Relaxed structures from a DFT study of gaseous NbMe; name: methylniobium

They can include metastable forms and fragments. An ion may have rearranged or come apart. Learned potentials proposed many of the starting structures.

The neutral form of NbMe (1 C, 3 H and 1 Nb atoms, quintet), relaxed in ωB97X-D3(BJ):
5
pbc="F F F"
Nb -0.751 0.538 -1.731
C 0.046 -0.071 0.178
H 0.188 -1.154 0.278
H 1.046 0.393 0.237
H -0.529 0.295 1.037

The cation of NbMe (1 C, 3 H and 1 Nb atoms, charge +1, quartet), relaxed in ωB97X-D3(BJ):
5
pbc="F F F"
Nb -0.812 0.603 -1.544
C 0.074 -0.144 0.139
H 0.23 -1.192 0.387
H 1.048 0.387 0.097
H -0.54 0.346 0.921

The anion of NbMe (1 C, 3 H and 1 Nb atoms, charge -1, quartet), relaxed in ωB97X-D3(BJ):
5
pbc="F F F"
Nb -0.76 0.541 -1.769
C 0.053 -0.068 0.182
H 0.191 -1.157 0.283
H 1.055 0.394 0.263
H -0.538 0.289 1.04
